Relaxed structures from a DFT study of the aqueous oxidation of the Si-Ge bond of SiH(GeH3)(OH)-GeH3 (a cluster model of SiGe) by peracetic acid; 3 further explicit waters, multistep oxidation

They can include metastable forms and fragments. Learned potentials proposed many of the starting structures.

The reactants' complex (2 C, 2 Ge, 18 H, 7 O and 1 Si atoms, singlet), relaxed in B3LYP-D4 in a continuum of water:
30
pbc="F F F"
O -2.051 0.329 -0.169
Si -1.586 1.298 1.11
Ge -0.885 3.401 0.211
Ge 0.193 0.3 2.366
O -1.301 0.645 -2.66
O -0.004 1.18 -2.381
C 0.893 0.248 -1.987
C 2.211 0.882 -1.673
O 0.618 -0.93 -1.878
O 2.118 -2.6 -0.238
O -2.249 -2.264 0.189
O -0.03 -3.39 1.282
H -2.12 -0.667 -0.024
H -2.75 1.516 2.015
H -1.062 4.503 1.278
H -1.721 3.789 -1.027
H 0.6 3.371 -0.196
H -0.263 -0.951 3.148
H 1.358 -0.106 1.442
H 0.732 1.322 3.393
H -1.678 0.534 -1.729
H 2.309 0.909 -0.576
H 3.015 0.251 -2.076
H 2.282 1.903 -2.067
H 1.671 -1.986 -0.862
H 2.694 -2.03 0.295
H -2.403 -2.708 -0.659
H -1.426 -2.681 0.558
H 0.063 -2.957 2.145
H 0.771 -3.11 0.771

The products' complex (2 C, 2 Ge, 18 H, 7 O and 1 Si atoms, singlet), relaxed in B3LYP-D4 in a continuum of water:
30
pbc="F F F"
O 0.203 2.475 1.234
Si 1.256 1.907 0.107
Ge 2.74 0.265 1.044
Ge 0.802 0.323 -2.666
O 0.406 1.286 -1.16
O -1.321 -1.664 -0.433
C -0.398 -2.111 0.392
C 0.443 -3.214 -0.182
O -0.236 -1.668 1.531
O -1.235 0.625 2.561
O -2.916 0.195 0.407
O -2.203 2.208 -1.305
H -0.317 1.821 1.771
H 2.01 3.103 -0.347
H 2.375 -0.043 2.511
H 4.192 0.799 1.039
H 2.741 -1.067 0.269
H 1.592 1.268 -3.583
H -0.574 -0.043 -3.229
H 1.625 -0.889 -2.22
H -1.257 1.932 -1.319
H -0.206 -4.046 -0.496
H 1.178 -3.562 0.553
H 0.959 -2.84 -1.08
H -0.871 -0.25 2.273
H -1.272 0.606 3.529
H -1.911 -0.925 -0.04
H -2.535 0.485 1.263
H -2.75 0.947 -0.214
H -2.517 2.075 -2.212

An intermediate (2 C, 2 Ge, 18 H, 7 O and 1 Si atoms, singlet), relaxed in B3LYP-D4 in a continuum of water:
30
pbc="F F F"
O 1.683 0.549 2.216
Si 0.227 0.921 0.339
Ge 2.275 1.001 -0.892
Ge -0.363 2.828 1.649
O -0.793 1.067 -1.098
O -2.188 1.089 -0.703
C -2.861 -0.011 -1.098
C -4.306 0.086 -0.711
O -2.348 -0.937 -1.693
O 2.554 -1.969 1.888
O 1.365 -3.068 -0.307
O 0.24 -1.698 -2.397
H 2.454 1.131 2.297
H -0.233 -0.38 0.871
H 2.024 1.117 -2.411
H 3.094 2.227 -0.439
H 3.116 -0.263 -0.637
H 0.905 3.584 2.099
H -1.242 3.811 0.846
H -1.14 2.42 2.919
H 2.047 -0.376 2.135
H -4.574 -0.821 -0.148
H -4.515 0.98 -0.112
H -4.906 0.107 -1.634
H 2.119 -2.348 1.081
H 2.277 -2.544 2.618
H 1.941 -3.718 -0.736
H 0.99 -2.529 -1.048
H 0.769 -0.973 -2.763
H -0.61 -1.284 -2.131

An intermediate (2 C, 2 Ge, 18 H, 7 O and 1 Si atoms, singlet), relaxed in B3LYP-D4 in a continuum of water:
30
pbc="F F F"
O 1.29 -1.715 0.228
Si 1.881 -0.229 -0.433
Ge 2.672 1.432 1.112
Ge 1.709 0.421 -2.763
O 0.125 0.396 -0.402
O -0.511 0.256 0.916
C -1.426 1.193 1.186
C -1.592 2.343 0.251
O -2.076 1.01 2.211
O -1.087 -2.614 0.311
O -2.173 -1.812 2.515
O -1.871 -1.048 -1.581
H 1.978 -2.392 0.316
H 3.269 -0.853 -0.677
H 1.681 2.571 1.461
H 3.946 2.12 0.555
H 3.105 0.812 2.468
H 0.588 1.392 -3.211
H 3.051 1.076 -3.182
H 1.565 -0.84 -3.658
H -1.135 -0.425 -1.359
H -0.623 2.836 0.085
H -2.321 3.045 0.67
H -1.94 1.974 -0.725
H -0.108 -2.278 0.328
H -1.537 -2.301 1.177
H -2.18 -0.828 2.522
H -3.101 -2.079 2.61
H -1.673 -1.375 -2.473
H -1.505 -2.087 -0.459

A reactant or product on its own (2 Ge, 8 H, 2 O and 1 Si atoms, singlet), relaxed in B3LYP-D4 in a continuum of water:
13
pbc="F F F"
O -1.966 1.113 0.723
Si -0.564 1.136 -0.169
Ge 1.324 0.862 1.28
O -0.56 0.008 -1.351
Ge -0.261 -1.789 -1.449
H -2.093 0.405 1.373
H -0.594 2.461 -0.829
H 2.626 0.649 0.478
H 1.145 -0.353 2.216
H 1.52 2.109 2.17
H -1.594 -2.471 -1.109
H 0.842 -2.109 -0.43
H 0.173 -2.021 -2.9
